Relaxed structures from a DFT study of HfBr4 adsorbed on Si(100)-(2×1), with one H on each dimer atom

They can include metastable forms and reference structures, such as a clean host or a free molecule. Learned potentials proposed many of the starting structures, and made any amorphous part.

A slab (Br4H24HfSi56), relaxed in r2SCAN+rVV10 with the first 32 atoms held:
85
Lattice="10.8715 0 0 0 10.8715 0 0 0 31" pbc="T T F"
H 0.806 0.806 5.006
H 6.239 0.804 5
H 1.912 1.912 5.006
H 7.35 1.914 5
H 3.524 3.524 5.006
H 8.957 3.522 5
H 4.63 4.63 5.006
H 10.068 4.632 5
H 0.804 6.239 5
H 6.242 6.242 5.006
H 7.348 7.348 5.006
H 1.914 7.35 5
H 3.522 8.957 5
H 8.959 8.959 5.006
H 4.632 10.068 5
H 10.066 10.066 5.006
Si 0 0 5.928
Si 5.436 0 5.928
Si 2.718 2.718 5.928
Si 8.154 2.718 5.928
Si 0 5.436 5.928
Si 5.436 5.436 5.928
Si 2.718 8.154 5.928
Si 8.154 8.154 5.928
Si 4.077 1.359 7.287
Si 9.513 1.359 7.287
Si 1.359 4.077 7.287
Si 6.795 4.077 7.287
Si 4.077 6.795 7.287
Si 9.513 6.795 7.287
Si 1.359 9.513 7.287
Si 6.795 9.513 7.287
Si 8.133 0.021 8.643
Si 5.458 2.696 8.644
Si 10.848 2.742 8.645
Si 8.176 5.414 8.643
Si 2.694 5.46 8.643
Si 0.026 8.128 8.643
Si 5.412 8.178 8.644
Si 2.74 10.85 8.643
Si 1.358 1.359 9.919
Si 4.074 4.08 9.919
Si 6.795 6.796 9.919
Si 9.517 9.508 9.915
Si 6.795 1.359 10.079
Si 9.513 4.081 10.084
Si 1.361 6.793 10.087
Si 4.073 9.512 10.084
Si 2.715 2.721 11.236
Si 5.433 5.439 11.236
Si 8.161 8.149 11.232
Si 0.004 10.864 11.232
Si 5.436 0 11.478
Si 8.154 2.718 11.478
Si 10.87 5.44 11.49
Si 2.714 8.156 11.49
Si 9.588 1.279 12.711
Si 4.002 1.434 12.719
Si 1.417 3.993 12.734
Si 6.72 4.152 12.719
Si 4.161 6.737 12.734
Si 9.44 6.873 12.737
Si 6.875 9.438 12.711
Si 1.281 9.585 12.737
Si 2.218 0.506 13.94
Si 0.505 2.187 13.941
Si 4.941 3.213 13.945
Si 3.239 4.915 13.899
Si 7.648 5.936 13.94
Si 5.968 7.649 13.941
Si 8.652 10.374 13.935
Si 10.351 8.674 13.953
H 2.597 0.166 15.341
H 0.12 2.508 15.342
H 5.311 2.843 15.342
H 2.847 5.306 15.308
H 7.988 5.557 15.341
H 5.646 8.034 15.342
H 8.268 10.757 15.326
H 10.701 8.325 15.357
Br 0 5.276 16.407
Br 2.879 8.153 16.41
Hf 2.103 6.049 17.428
Br 3.813 4.337 17.904
Br 1.397 6.753 19.664

A slab (Br4H24HfSi56), relaxed in r2SCAN+rVV10 with the first 32 atoms held:
85
Lattice="10.8715 0 0 0 10.8715 0 0 0 31" pbc="T T F"
H 0.806 0.806 5.006
H 6.239 0.804 5
H 1.912 1.912 5.006
H 7.35 1.914 5
H 3.524 3.524 5.006
H 8.957 3.522 5
H 4.63 4.63 5.006
H 10.068 4.632 5
H 0.804 6.239 5
H 6.242 6.242 5.006
H 7.348 7.348 5.006
H 1.914 7.35 5
H 3.522 8.957 5
H 8.959 8.959 5.006
H 4.632 10.068 5
H 10.066 10.066 5.006
Si 0 0 5.928
Si 5.436 0 5.928
Si 2.718 2.718 5.928
Si 8.154 2.718 5.928
Si 0 5.436 5.928
Si 5.436 5.436 5.928
Si 2.718 8.154 5.928
Si 8.154 8.154 5.928
Si 4.077 1.359 7.287
Si 9.513 1.359 7.287
Si 1.359 4.077 7.287
Si 6.795 4.077 7.287
Si 4.077 6.795 7.287
Si 9.513 6.795 7.287
Si 1.359 9.513 7.287
Si 6.795 9.513 7.287
Si 8.134 0.021 8.645
Si 5.461 2.693 8.642
Si 10.849 2.741 8.644
Si 8.178 5.414 8.643
Si 2.692 5.462 8.642
Si 0.022 8.132 8.646
Si 5.413 8.177 8.644
Si 2.74 10.848 8.643
Si 1.358 1.356 9.918
Si 4.076 4.079 9.906
Si 6.798 6.796 9.918
Si 9.514 9.512 9.927
Si 6.798 1.356 10.082
Si 9.515 4.082 10.084
Si 1.357 6.798 10.088
Si 4.072 9.51 10.084
Si 0.001 0.001 11.244
Si 2.719 2.722 11.221
Si 5.432 5.436 11.221
Si 8.153 8.153 11.244
Si 8.158 2.719 11.478
Si 0.001 5.439 11.493
Si 2.715 8.153 11.493
Si 5.435 10.867 11.478
Si 9.593 1.294 12.73
Si 4.002 1.438 12.705
Si 1.442 3.999 12.72
Si 6.716 4.152 12.704
Si 4.155 6.713 12.721
Si 9.43 6.865 12.746
Si 6.86 9.432 12.73
Si 1.289 9.596 12.746
Si 2.229 0.52 13.948
Si 4.938 3.216 13.928
Si 3.238 4.916 13.936
Si 7.634 5.925 13.948
Si 10.331 8.695 13.932
Si 8.631 10.395 13.945
Si 0.516 2.219 13.951
Si 5.935 7.638 13.951
H 2.662 0.148 15.324
H 0.14 2.627 15.336
H 5.32 2.835 15.32
H 2.877 5.277 15.335
H 8.006 5.491 15.324
H 5.528 8.014 15.336
H 8.249 10.776 15.334
H 10.697 8.33 15.352
Br 8.172 7.965 17.207
Br 0.184 10.861 17.205
Br 1.324 6.847 17.349
Hf 10.481 8.55 17.824
Br 10.415 8.617 20.266
